Relaxed structures from a DFT study of one He atom in amorphous Si3N4

They can include metastable forms, forms that only their symmetry keeps from distorting, and reference structures, such as a clean host or a free molecule. Many lattices were held, and may come from another functional. Learned potentials proposed many of the starting structures, and made any amorphous part.

A cell of the film with one added He (1 He, 64 N and 48 Si atoms), relaxed in r2SCAN+rVV10:
113
Lattice="10.8971 -0.1097 -0.2311 -0.1104 10.5934 0.0363 -0.2316 0.0362 10.5687" pbc="T T T"
N 1.331 4.823 0.234
Si 5.351 6.668 0.252
N 8.61 1.488 0.429
Si 9.548 2.93 0.529
N 3.186 2.548 0.599
N 7.12 6.608 0.615
N 4.676 8.216 0.649
N 8.196 4.255 0.96
N 0.263 8.222 1.206
Si 7.923 8.237 1.175
Si 6.648 3.088 1.369
Si 1.579 9.387 1.408
N -0.004 2.881 1.804
N 4.717 6.118 1.806
Si 8.12 0.608 1.937
Si 0.999 4.391 1.895
Si 8.035 5.735 1.993
N 8.929 7.186 2.135
N 7.283 9.562 2.054
N 1.258 0.218 2.229
Si 3.556 2.991 2.166
N 5.237 3.578 2.286
Si 4.207 7.774 2.28
N 6.92 1.757 2.368
Si 10.63 7.173 2.373
N 2.675 8.576 2.502
N 0.033 5.53 2.747
Si 0.118 1.454 2.834
N 2.495 4.25 2.755
N 3.799 1.505 3.03
Si 5.497 5.128 2.967
N 9.494 0.517 3.053
N 7.177 5.28 3.344
Si 5.496 1.649 3.406
Si 2.385 0.599 3.515
N 5.338 8.05 3.618
Si 6.524 9.317 3.655
N 9.628 3.293 4.041
N 5.919 0.15 4.106
N 1.238 1.822 4.075
Si 10.438 4.727 4.087
N 0.299 7.969 4.085
Si 2.026 8.303 4.109
Si 2.913 5.11 4.31
N 2.998 6.864 4.425
N 4.812 5.273 4.52
Si 9.14 -0.07 4.7
N 9.502 5.973 4.827
N 7.842 9.213 4.819
N 2.165 9.94 4.826
N 5.751 2.486 4.91
Si 7.796 5.551 5.018
Si 4.937 7.027 5.044
N 3.243 3.638 5.209
Si 1.75 2.895 5.305
N 0.999 4.56 5.32
Si 10.465 7.308 5.383
Si 6.355 0.988 5.536
N 8.168 1.259 5.542
Si 8.939 2.924 5.478
Si 4.87 3.752 5.58
N 6.756 6.79 5.604
He 3.911 0.93 5.656
N 10.419 10.215 5.812
N 7.814 4.126 6.019
Si 1.333 0.12 6.084
Si 7.658 8.102 6.215
N 1.837 1.737 6.505
N 1.033 7.124 6.539
N 9.334 7.935 6.544
N 4.333 7.62 6.579
N 5.917 0.349 6.923
N 9.862 2.361 6.914
Si 1.199 5.416 6.867
N 5.307 4.171 7.179
Si 2.697 7.255 7.216
Si 8.523 1.334 7.302
N 2.841 5.544 7.296
Si 9.898 9.364 7.31
Si 7.017 3.988 7.577
N 6.923 8.396 7.797
N 1.603 10.343 7.798
Si 5.286 7.898 8.003
N 8.724 10.408 8.001
Si 2.267 1.374 8.128
N 0.179 4.872 8.104
N 7.492 2.371 8.207
Si 4.221 5.077 8.209
Si 5.178 0.194 8.353
Si -0.2 3.186 8.409
N 7.305 5.161 8.658
N 4.517 9.238 8.723
N 3.91 1.35 8.777
N 2.4 7.829 8.818
Si 7.539 9.565 8.947
N 1.276 2.499 9.019
N -0.265 8.846 8.998
Si 1.365 9.17 8.987
N 4.898 6.494 9.081
N 3.608 4.078 9.404
N 6.532 0.12 9.528
N 9.779 3.558 9.59
Si 7.126 1.674 9.729
Si -0.254 5.188 9.746
Si 4.235 2.575 9.945
Si 3.466 8.737 9.927
Si 7.944 5.59 10.023
N 9.553 6.292 10.007
Si 2.096 3.631 10.089
Si 9.915 8.001 10.128
N 8.384 8.808 10.287
N 5.87 2.648 10.406
N 2.108 9.682 10.466

A cell of the film with one added He (1 He, 64 N and 48 Si atoms), relaxed in r2SCAN+rVV10:
113
Lattice="10.8971 -0.1097 -0.2311 -0.1104 10.5934 0.0363 -0.2316 0.0362 10.5687" pbc="T T T"
He 5.754 4.703 -0.009
N 1.318 4.784 0.187
Si 5.344 6.684 0.215
N 8.591 1.45 0.389
Si 9.531 2.895 0.485
N 3.156 2.51 0.56
N 7.115 6.602 0.568
N 4.663 8.22 0.62
N 8.177 4.221 0.912
Si 7.921 8.207 1.131
N 0.255 8.188 1.166
Si 6.646 3.025 1.335
Si 1.565 9.359 1.371
N -0.019 2.847 1.761
N 4.71 6.11 1.761
Si 8.113 0.571 1.904
Si 0.986 4.357 1.85
Si 8.03 5.704 1.944
N 7.277 9.528 2.012
Si 3.548 2.964 2.118
N 8.927 7.153 2.091
N 1.249 0.187 2.198
N 5.231 3.552 2.228
Si 4.196 7.753 2.249
Si 10.625 7.138 2.335
N 6.92 1.72 2.355
N 2.663 8.548 2.461
N 2.491 4.229 2.699
N 0.025 5.493 2.713
Si 0.108 1.423 2.796
Si 5.495 5.104 2.908
N 9.486 0.483 3.016
N 3.785 1.482 2.986
N 7.17 5.255 3.294
Si 5.478 1.61 3.368
Si 2.381 0.575 3.484
N 5.329 8.022 3.584
Si 6.514 9.286 3.613
N 1.225 1.795 4.039
N 9.575 3.26 3.977
N 0.291 7.944 4.043
N 5.898 0.112 4.055
Si 10.415 4.678 4.053
Si 2.019 8.275 4.065
Si 2.941 5.097 4.229
N 2.986 6.836 4.374
N 4.813 5.248 4.463
Si 9.017 10.495 4.698
N 9.489 5.941 4.782
N 7.832 9.183 4.776
N 2.183 9.909 4.788
N 5.71 2.448 4.871
Si 7.784 5.519 4.97
Si 4.94 6.998 5.006
N 3.22 3.647 5.156
Si 1.746 2.869 5.266
N 0.933 4.485 5.318
Si 10.455 7.273 5.337
Si 8.902 2.887 5.42
Si 6.291 0.945 5.498
N 8.128 1.22 5.51
Si 4.847 3.725 5.536
N 6.747 6.758 5.559
N 10.421 10.196 5.765
Si 1.35 0.084 6.038
N 7.789 4.093 5.972
Si 7.649 8.071 6.169
N 1.928 1.682 6.435
N 1.02 7.085 6.491
N 4.315 7.573 6.538
N 9.327 7.91 6.494
N 5.754 0.294 6.835
Si 1.175 5.374 6.824
N 9.854 2.333 6.855
N 5.288 4.147 7.131
Si 2.676 7.216 7.181
Si 8.524 1.307 7.256
N 2.814 5.507 7.27
Si 9.896 9.338 7.259
Si 6.996 3.951 7.53
N 6.906 8.36 7.747
N 1.578 10.312 7.758
N 8.707 10.373 7.943
Si 5.266 7.86 7.961
Si 2.269 1.334 8.078
N 0.155 4.846 8.066
N 7.465 2.322 8.153
Si 4.198 5.043 8.169
Si 5.138 0.143 8.313
Si -0.216 3.159 8.357
N 7.286 5.114 8.622
N 4.496 9.187 8.691
N 3.884 1.287 8.767
N 2.375 7.795 8.781
N 1.264 2.466 8.95
Si 1.346 9.14 8.947
Si 7.534 9.518 8.895
N 4.876 6.471 9.046
N -0.282 8.816 8.953
N 3.6 4.014 9.348
N 6.522 0.067 9.45
N 9.763 3.518 9.544
Si 10.628 5.041 9.474
Si 7.108 1.617 9.681
Si 4.212 2.509 9.917
Si 3.441 8.704 9.892
Si 2.082 3.592 10.034
Si 7.937 5.572 9.971
N 9.543 6.261 9.963
Si 9.909 7.972 10.086
N 8.382 8.781 10.242
N 5.846 2.539 10.39
N 2.086 9.654 10.425

A cell of the film with one added He (1 He, 64 N and 48 Si atoms), relaxed in r2SCAN+rVV10:
113
Lattice="10.5257 -0.2302 0.1105 -0.2302 10.8892 -0.1151 0.1105 -0.1151 10.6351" pbc="T T T"
Si 10.048 1.049 0.24
N 3.932 6.184 0.248
Si 3.109 4.675 0.418
N 1.984 7.759 0.428
N 8.137 8.813 0.47
Si 2.759 0.756 0.572
Si 0.917 6.399 0.551
Si 5.401 6.747 0.806
N 1.106 1.26 0.982
N 6.418 5.396 0.996
Si 9.408 7.81 1.01
N 4.042 1.655 1.354
N 3.015 10.214 1.381
N 6.125 10.617 1.548
N 8.558 3.982 1.615
N 0.148 9.082 1.599
Si 6.92 9.074 1.645
N 9.108 1.106 1.696
Si 2.067 8.797 1.753
N 2.662 4.14 2.033
N 5.694 7.949 1.972
Si 4.689 0.224 2.083
Si 7.622 5.351 2.208
N 0.601 5.982 2.209
N 8.663 6.771 2.269
Si 7.733 0.427 2.456
Si 8.871 2.621 2.54
Si 3.591 2.8 2.572
Si 0.909 1.517 2.777
Si 1.396 4.735 3.053
N 2.949 8.102 3.125
Si 9.959 9.417 3.147
N 7.976 9.687 3.123
N 7.438 1.883 3.261
Si 4.717 7.883 3.341
N 10.484 2.842 3.374
Si 9.961 6.51 3.397
N 2.416 1.856 3.484
N 4.933 3.422 3.465
N 0.353 0.188 3.729
N 4.851 0.731 3.731
N 7.028 5.161 3.854
N 4.438 6.268 3.854
Si 5.907 2.084 3.989
N 10.308 8.04 4.068
Si 5.338 4.906 4.295
Si 2.89 6.859 4.431
N 1.785 5.565 4.565
N 5.439 8.875 4.566
Si 3.389 1.036 4.683
N 9.672 5.494 4.779
Si 7.145 9.316 4.808
Si 9.915 2.845 5.178
Si 8.098 4.957 5.237
N 2.855 10.394 5.269
N 9.335 1.272 5.498
Si 10.554 0.222 5.573
N 6.142 2.126 5.634
N 8.378 3.357 5.615
Si 10.015 8.127 5.731
N 8.214 8.201 5.676
Si 4.156 9.298 5.732
N 3.441 2.348 5.839
N 7.048 10.667 5.753
N 0.702 3.725 5.887
Si 0.468 5.533 5.918
N 3.247 7.77 5.885
Si 7.754 1.639 6.087
N 5.146 4.622 6.054
N -0.011 9.867 6.119
N 0.612 7.282 6.353
N 1.26 1.118 6.495
Si 4.92 2.907 6.467
Si 1.603 10.38 6.484
Si 1.895 2.707 6.552
N 7.642 5.707 6.678
Si 7.668 7.371 7.049
Si 5.997 5.545 7.22
Si 2.095 7.695 7.167
N 4.726 10.147 7.221
Si 6.439 10.627 7.343
N 5.943 7.301 7.393
N 7.55 1.22 7.783
N 2.124 9.365 7.755
N 0.121 5.365 7.871
N 4.925 2.4 8.092
N 2.231 3.362 8.127
N 2.526 6.539 8.418
N 8.753 7.658 8.433
Si 3.524 10.023 8.521
Si 1.608 4.964 8.632
N 6.826 9.542 8.658
N 5.963 4.816 8.768
Si 5.717 8.211 8.824
Si 3.434 2.38 8.949
Si 9.606 6.154 8.972
Si 8.307 1.44 9.255
Si 5.68 3.247 9.381
N 4.155 8.649 9.413
Si 8.336 9.198 9.414
N 3.208 0.644 9.469
N 9.242 -0.067 9.72
N 8.492 5.031 9.679
He 0.649 9.598 9.75
Si 6.939 5.61 9.917
Si 3.215 7.25 9.868
N 9.667 2.351 9.967
N 6.326 7.194 10.039
N 7.151 2.587 10.067
N 4.086 3.38 10.2
N 1.659 4.911 10.364
Si 8.565 3.55 10.533
N 10.255 6.748 10.457

A cell of the film with one added He (1 He, 64 N and 48 Si atoms), relaxed in r2SCAN+rVV10:
113
Lattice="10.5257 -0.2302 0.1105 -0.2302 10.8892 -0.1151 0.1105 -0.1151 10.6351" pbc="T T T"
N 3.928 6.183 0.248
Si 10.035 1.039 0.256
Si 3.106 4.673 0.418
N 1.982 7.76 0.425
Si 0.917 6.398 0.548
N 8.125 8.799 0.473
Si 2.768 0.756 0.572
Si 5.398 6.747 0.804
N 1.108 1.259 0.975
N 6.418 5.398 0.996
Si 9.406 7.806 1.004
N 4.044 1.659 1.359
N 3.019 10.215 1.383
N 8.555 3.981 1.619
N 0.144 9.09 1.58
Si 6.916 9.072 1.649
N 6.125 10.617 1.552
N 9.11 1.103 1.714
Si 2.069 8.799 1.749
N 2.661 4.14 2.033
N 5.688 7.948 1.971
Si 4.691 0.227 2.088
Si 7.621 5.352 2.21
N 0.602 5.982 2.206
N 8.664 6.769 2.268
Si 7.73 0.426 2.465
Si 8.87 2.622 2.548
Si 3.592 2.802 2.575
Si 0.912 1.519 2.77
Si 1.394 4.736 3.054
N 2.946 8.103 3.125
Si 9.955 9.417 3.134
N 7.974 9.685 3.125
N 7.435 1.885 3.264
Si 4.713 7.883 3.341
N 10.487 2.845 3.373
Si 9.961 6.509 3.394
N 2.415 1.857 3.484
N 4.933 3.425 3.468
N 0.352 0.187 3.712
N 4.852 0.733 3.735
N 7.028 5.163 3.857
N 4.434 6.271 3.86
Si 5.905 2.087 3.993
N 10.31 8.043 4.058
Si 5.337 4.909 4.297
Si 2.886 6.864 4.435
N 1.782 5.57 4.565
N 5.441 8.872 4.566
Si 3.387 1.036 4.685
N 9.672 5.497 4.778
Si 7.146 9.315 4.809
Si 9.919 2.845 5.18
Si 8.099 4.957 5.238
N 2.865 10.386 5.263
Si 10.559 0.221 5.549
N 9.336 1.271 5.495
N 6.149 2.128 5.636
N 8.383 3.358 5.618
Si 10.014 8.131 5.722
N 8.215 8.2 5.674
Si 4.162 9.295 5.733
N 3.453 2.354 5.835
N 7.047 10.666 5.755
N 0.706 3.728 5.884
Si 0.466 5.536 5.918
N 3.239 7.777 5.892
Si 7.758 1.636 6.091
N 5.149 4.625 6.054
N -0.01 9.872 6.108
N 1.283 1.121 6.431
N 0.605 7.286 6.353
Si 1.905 2.711 6.536
Si 4.929 2.911 6.467
Si 1.606 10.378 6.466
N 7.646 5.706 6.681
Si 7.669 7.37 7.049
Si 6 5.546 7.22
Si 2.084 7.702 7.174
N 4.723 10.143 7.221
Si 6.436 10.624 7.345
N 5.942 7.3 7.387
N 7.553 1.214 7.788
N 2.1 9.38 7.772
N 0.119 5.362 7.867
N 4.933 2.406 8.091
N 2.23 3.351 8.124
N 2.519 6.538 8.417
N 8.747 7.654 8.436
Si 3.523 10.023 8.524
Si 1.606 4.959 8.629
N 6.821 9.536 8.656
He 0.899 0.952 8.806
N 5.965 4.817 8.768
Si 5.712 8.207 8.819
Si 3.445 2.379 8.947
Si 9.604 6.15 8.97
Si 8.293 1.432 9.27
Si 5.68 3.252 9.384
N 4.15 8.643 9.407
Si 8.326 9.19 9.422
N 3.255 0.643 9.48
N 8.492 5.027 9.682
N 9.212 -0.078 9.75
Si 6.941 5.611 9.918
Si 3.212 7.248 9.865
N 9.655 2.34 9.98
N 6.32 7.191 10.036
N 7.143 2.586 10.074
N 4.086 3.382 10.2
N 1.657 4.908 10.361
Si 8.56 3.546 10.539
N 10.255 6.746 10.452

A cell of the film with one added He (1 He, 64 N and 48 Si atoms), relaxed in r2SCAN+rVV10:
113
Lattice="10.5257 -0.2302 0.1105 -0.2302 10.8892 -0.1151 0.1105 -0.1151 10.6351" pbc="T T T"
Si 10.052 1.036 0.25
N 3.932 6.184 0.246
Si 3.11 4.675 0.419
N 1.993 7.765 0.43
N 8.133 8.811 0.465
Si 2.76 0.758 0.573
Si 0.925 6.406 0.55
Si 5.4 6.743 0.804
N 1.11 1.259 0.987
N 6.413 5.39 0.995
Si 9.414 7.82 1.002
N 4.043 1.657 1.356
N 3.017 10.217 1.38
N 6.117 10.606 1.543
N 8.548 3.976 1.635
N 0.149 9.102 1.585
Si 6.915 9.064 1.641
N 9.105 1.096 1.703
Si 2.068 8.805 1.752
N 2.665 4.141 2.034
N 5.69 7.94 1.974
Si 4.687 0.223 2.084
Si 7.619 5.359 2.205
N 0.608 5.987 2.207
N 8.669 6.774 2.257
Si 7.726 0.414 2.45
Si 8.86 2.61 2.556
Si 3.593 2.8 2.575
Si 0.912 1.518 2.778
Si 1.4 4.739 3.052
N 2.943 8.11 3.131
Si 9.956 9.426 3.14
N 7.972 9.68 3.12
N 7.423 1.863 3.258
Si 4.71 7.882 3.342
N 10.488 2.834 3.367
Si 9.963 6.516 3.388
N 2.416 1.856 3.487
N 4.935 3.422 3.469
N 0.349 0.193 3.732
N 4.843 0.725 3.734
N 7.012 5.203 3.845
N 4.422 6.27 3.86
Si 5.899 2.077 3.992
N 10.311 8.047 4.056
Si 5.332 4.912 4.294
Si 2.88 6.867 4.439
N 1.783 5.564 4.569
N 5.436 8.872 4.568
Si 3.383 1.037 4.69
N 9.671 5.508 4.772
Si 7.144 9.307 4.805
Si 9.911 2.844 5.155
Si 8.093 4.965 5.207
N 2.851 10.399 5.288
N 9.341 1.277 5.518
N 8.35 3.345 5.492
Si 10.557 0.222 5.577
N 6.127 2.109 5.64
Si 10.018 8.129 5.721
N 8.216 8.193 5.672
Si 4.155 9.301 5.735
N 7.05 10.66 5.75
N 3.43 2.357 5.84
N 0.678 3.728 5.896
Si 0.463 5.538 5.914
N 3.24 7.779 5.894
Si 7.744 1.619 6.067
N 5.152 4.619 6.053
N -0.012 9.866 6.12
N 0.612 7.285 6.347
N 1.256 1.121 6.505
Si 4.914 2.906 6.468
Si 1.595 10.384 6.503
Si 1.883 2.713 6.556
N 7.658 5.685 6.675
Si 7.679 7.354 7.045
Si 6.009 5.534 7.22
Si 2.088 7.699 7.176
N 4.726 10.141 7.225
Si 6.441 10.622 7.345
N 5.955 7.288 7.39
N 7.554 1.214 7.779
He 8.832 3.462 7.84
N 2.102 9.369 7.787
N 0.131 5.383 7.878
N 4.924 2.402 8.093
N 2.228 3.367 8.129
N 2.532 6.543 8.42
N 8.755 7.648 8.432
Si 3.522 10.022 8.529
Si 1.614 4.972 8.635
N 6.835 9.536 8.654
N 5.984 4.806 8.768
Si 5.725 8.205 8.819
Si 3.433 2.384 8.95
Si 9.614 6.156 8.982
Si 8.313 1.43 9.258
Si 5.684 3.242 9.384
N 4.164 8.648 9.412
Si 8.346 9.19 9.409
N 3.212 0.648 9.472
N 9.262 -0.081 9.716
N 8.508 5.04 9.719
Si 6.948 5.608 9.923
Si 3.22 7.254 9.868
N 9.667 2.339 9.988
N 6.328 7.189 10.038
N 7.156 2.58 10.068
N 4.088 3.382 10.2
N 1.661 4.914 10.366
N 10.271 6.767 10.452
Si 8.566 3.542 10.555

A cell of the film with one added He (1 He, 64 N and 48 Si atoms), relaxed in r2SCAN+rVV10:
113
Lattice="10.5257 -0.2302 0.1105 -0.2302 10.8892 -0.1151 0.1105 -0.1151 10.6351" pbc="T T T"
Si 10.066 1.05 0.234
N 3.968 6.154 0.175
Si 3.11 4.652 0.389
Si 0.915 6.394 0.548
N 2.016 7.735 0.469
N 8.145 8.828 0.464
Si 2.773 0.766 0.563
Si 5.406 6.752 0.788
N 1.12 1.266 0.976
N 6.424 5.403 0.988
Si 9.421 7.826 0.996
N 4.056 1.661 1.349
N 3.029 10.225 1.365
N 6.133 10.623 1.542
N 8.564 3.992 1.609
N 0.16 9.107 1.578
Si 6.922 9.077 1.638
N 9.121 1.114 1.691
Si 2.081 8.821 1.764
N 2.628 4.092 1.998
N 5.681 7.959 1.964
Si 4.699 0.232 2.078
He 2.927 6.287 2.148
Si 7.627 5.364 2.199
N 0.569 5.954 2.194
N 8.663 6.789 2.255
Si 7.741 0.435 2.448
Si 8.878 2.63 2.531
Si 3.592 2.799 2.565
Si 0.923 1.52 2.767
Si 1.365 4.701 3.042
Si 9.963 9.429 3.133
N 7.982 9.698 3.119
N 7.442 1.895 3.247
N 2.959 8.198 3.186
N -0.025 3.089 3.253
Si 9.96 6.513 3.383
Si 4.722 7.922 3.354
N 2.425 1.851 3.484
N 4.93 3.442 3.457
N 0.361 0.196 3.719
N 4.859 0.742 3.727
N 7.03 5.173 3.846
N 4.447 6.311 3.885
Si 5.911 2.103 3.977
N 10.314 8.047 4.048
Si 5.337 4.929 4.291
N 1.788 5.589 4.538
Si 2.892 6.898 4.461
N 5.453 8.9 4.577
Si 3.4 1.042 4.686
N 9.674 5.505 4.77
Si 7.157 9.333 4.809
Si 9.922 2.857 5.174
Si 8.101 4.967 5.229
N 2.866 10.415 5.299
N 9.342 1.282 5.48
Si 10.565 0.234 5.562
N 6.152 2.141 5.622
N 8.386 3.368 5.61
Si 10.024 8.141 5.714
N 8.224 8.215 5.668
Si 4.167 9.316 5.745
N 3.449 2.363 5.832
N 7.287 -0.206 5.871
N 0.715 3.74 5.869
Si 0.477 5.548 5.9
N 3.252 7.795 5.917
N 5.152 4.636 6.049
Si 7.761 1.647 6.079
N -0.002 9.879 6.107
N 0.618 7.296 6.34
N 1.259 1.136 6.494
Si 1.903 2.721 6.542
Si 4.929 2.92 6.456
Si 1.601 10.4 6.501
N 7.649 5.719 6.669
Si 7.677 7.382 7.042
Si 6.006 5.557 7.215
Si 2.084 7.716 7.183
N 4.734 10.152 7.234
Si 6.447 10.64 7.348
N 5.953 7.312 7.39
N 7.565 1.233 7.779
N 2.097 9.385 7.791
N 0.123 5.373 7.855
N 4.94 2.404 8.077
N 2.242 3.374 8.116
N 2.511 6.556 8.422
N 8.762 7.667 8.425
Si 3.524 10.027 8.531
Si 1.609 4.974 8.619
N 6.839 9.554 8.659
N 5.983 4.818 8.758
Si 5.727 8.222 8.821
Si 3.447 2.382 8.93
Si 9.616 6.166 8.961
Si 8.328 1.448 9.248
Si 5.695 3.249 9.368
N 4.16 8.649 9.413
Si 8.354 9.205 9.407
N 3.22 0.654 9.463
N 9.273 -0.066 9.708
N 8.508 5.043 9.68
Si 6.952 5.618 9.911
Si 3.221 7.247 9.868
N 9.683 2.357 9.965
N 6.347 7.206 10.034
N 7.167 2.592 10.059
N 4.1 3.367 10.185
N 1.659 4.912 10.35
N 10.276 6.771 10.44
Si 8.578 3.558 10.528

A cell of the film with one added He (1 He, 64 N and 48 Si atoms), relaxed in r2SCAN+rVV10:
113
Lattice="10.5257 -0.2302 0.1105 -0.2302 10.8892 -0.1151 0.1105 -0.1151 10.6351" pbc="T T T"
Si 10.04 1.005 0.261
N 3.919 6.149 0.269
Si 3.096 4.639 0.44
N 1.972 7.725 0.448
N 8.12 8.777 0.485
Si 2.739 0.721 0.594
Si 0.906 6.365 0.569
Si 5.39 6.709 0.823
N 1.092 1.228 1.01
N 6.408 5.358 1.01
Si 9.396 7.778 1.022
N 4.025 1.617 1.38
N 2.999 10.18 1.403
N 8.548 3.946 1.632
N 0.134 9.058 1.606
N 6.105 10.572 1.591
N 9.087 1.067 1.711
Si 6.907 9.033 1.668
Si 2.053 8.764 1.772
N 5.683 7.905 1.995
Si 4.668 0.185 2.116
N 2.648 4.104 2.054
Si 7.611 5.315 2.224
N 0.589 5.948 2.227
N 8.651 6.737 2.283
Si 7.717 0.387 2.482
Si 8.854 2.582 2.557
Si 3.575 2.763 2.596
Si 0.895 1.484 2.801
Si 1.382 4.701 3.074
N 2.933 8.069 3.147
N 7.967 9.648 3.143
Si 9.943 9.384 3.161
N 7.42 1.846 3.282
N 10.466 2.805 3.393
Si 9.947 6.474 3.413
Si 4.701 7.846 3.361
N 2.399 1.822 3.511
N 4.917 3.386 3.488
N 0.338 0.153 3.748
N 4.83 0.695 3.762
N 7.013 5.126 3.871
N 4.42 6.234 3.882
Si 5.89 2.048 4.013
N 10.297 8.006 4.08
Si 5.322 4.87 4.316
Si 2.872 6.828 4.457
N 1.769 5.531 4.587
N 5.421 8.839 4.588
Si 3.369 1 4.713
N 9.657 5.459 4.796
Si 7.13 9.278 4.826
Si 9.898 2.809 5.197
Si 8.082 4.922 5.254
N 2.835 10.36 5.306
N 9.318 1.236 5.516
Si 10.538 0.186 5.592
N 8.362 3.322 5.634
N 6.126 2.09 5.658
Si 9.999 8.092 5.744
N 8.199 8.164 5.691
Si 4.14 9.265 5.757
N 7.029 10.632 5.767
N 3.423 2.313 5.866
N 0.685 3.688 5.906
Si 0.453 5.497 5.937
N 3.224 7.742 5.912
Si 7.738 1.604 6.106
N 5.131 4.584 6.074
N -0.031 9.831 6.137
N 0.593 7.247 6.371
N 1.238 1.084 6.52
Si 4.903 2.87 6.491
Si 1.577 10.346 6.519
Si 1.876 2.672 6.576
N 7.629 5.671 6.695
Si 7.653 7.335 7.067
Si 5.984 5.508 7.238
Si 2.071 7.661 7.194
N 4.707 10.109 7.25
N 5.926 7.261 7.408
Si 6.428 10.584 7.358
N 7.54 1.177 7.803
N 2.081 9.33 7.803
N 0.112 5.329 7.888
N 4.911 2.363 8.117
N 2.217 3.329 8.149
N 2.512 6.506 8.441
N 8.745 7.615 8.448
Si 3.495 9.987 8.548
Si 1.598 4.93 8.652
N 6.831 9.488 8.655
N 5.953 4.781 8.786
Si 5.706 8.174 8.838
Si 3.417 2.346 8.973
Si 9.599 6.119 8.988
Si 8.309 1.407 9.268
Si 5.67 3.215 9.401
N 4.145 8.617 9.435
Si 8.335 9.154 9.426
N 3.168 0.613 9.489
N 9.246 -0.112 9.733
N 8.486 4.998 9.696
Si 6.932 5.575 9.934
Si 3.204 7.217 9.889
He 5.712 0.428 10.042
N 9.664 2.312 9.987
N 7.152 2.56 10.078
N 6.313 7.157 10.056
N 4.076 3.344 10.223
N 1.647 4.875 10.385
Si 8.561 3.516 10.549
N 10.246 6.717 10.472
